Relaxed crystal structures

K2NiPdF6 (P4/mmm), relaxed in HSE06:
{"group": "P4/mmm", "cell": {"a": 4.185, "c": 8.299}, "sites": [["K", "2h", 0.5, 0.5, 0.2402], ["Ni", "1a", 0, 0, 0], ["Pd", "1b", 0, 0, 0.5], ["F", "2f", 0, 0.5, 0], ["F", "2e", 0, 0.5, 0.5], ["F", "2g", 0, 0, 0.2361]]}

Rb4Ni3PtF12 (P4/mmm), relaxed in r2SCAN+U:
{"group": "P4/mmm", "cell": {"a": 8.297, "c": 4.17}, "sites": [["Rb", "4k", 0.2533, 0.2533, 0.5], ["Pt", "1a", 0, 0, 0], ["Ni", "2f", 0, 0.5, 0], ["Ni", "1c", 0.5, 0.5, 0], ["F", "4l", 0.2653, 0, 0], ["F", "4n", 0.2524, 0.5, 0], ["F", "1b", 0, 0, 0.5], ["F", "2e", 0, 0.5, 0.5], ["F", "1d", 0.5, 0.5, 0.5]]}

Rb2NiPdF6 (P4/mmm), relaxed in r2SCAN+U:
{"group": "P4/mmm", "cell": {"a": 4.204, "c": 25.015}, "sites": [["Rb", "2h", 0.5, 0.5, 0.08], ["Rb", "2h", 0.5, 0.5, 0.2414], ["Rb", "2h", 0.5, 0.5, 0.4133], ["Ni", "1a", 0, 0, 0], ["Ni", "2g", 0, 0, 0.1594], ["Pd", "2g", 0, 0, 0.3264], ["Pd", "1b", 0, 0, 0.5], ["F", "2f", 0, 0.5, 0], ["F", "4i", 0, 0.5, 0.16], ["F", "4i", 0, 0.5, 0.3273], ["F", "2e", 0, 0.5, 0.5], ["F", "2g", 0, 0, 0.0797], ["F", "2g", 0, 0, 0.2382], ["F", "2g", 0, 0, 0.4132]]}

Rb2NiPdF6 (P4/mmm), relaxed in r2SCAN+U:
{"group": "P4/mmm", "cell": {"a": 4.204, "c": 16.679}, "sites": [["Rb", "1c", 0.5, 0.5, 0], ["Rb", "2h", 0.5, 0.5, 0.2424], ["Rb", "1d", 0.5, 0.5, 0.5], ["Ni", "2g", 0, 0, 0.1194], ["Pd", "2g", 0, 0, 0.3699], ["F", "1a", 0, 0, 0], ["F", "4i", 0, 0.5, 0.1203], ["F", "2g", 0, 0, 0.2377], ["F", "4i", 0, 0.5, 0.3712], ["F", "1b", 0, 0, 0.5]]}

Rb2NiPdF6 (P63/mmc), relaxed in r2SCAN+U:
{"group": "P6_3/mmc", "cell": {"a": 5.986, "c": 19.635}, "sites": [["Rb", "2a", 0, 0, 0], ["Rb", "4f", "1/3", "2/3", 0.1333], ["Rb", "2d", "1/3", "2/3", 0.75], ["Ni", "4e", 0, 0, 0.1823], ["Pd", "4f", "1/3", "2/3", 0.5639], ["F", "6g", 0.5, 0, 0], ["F", "12k", 0.84, 0.68, 0.1268], ["F", "6h", 0.148, 0.296, 0.25]]}
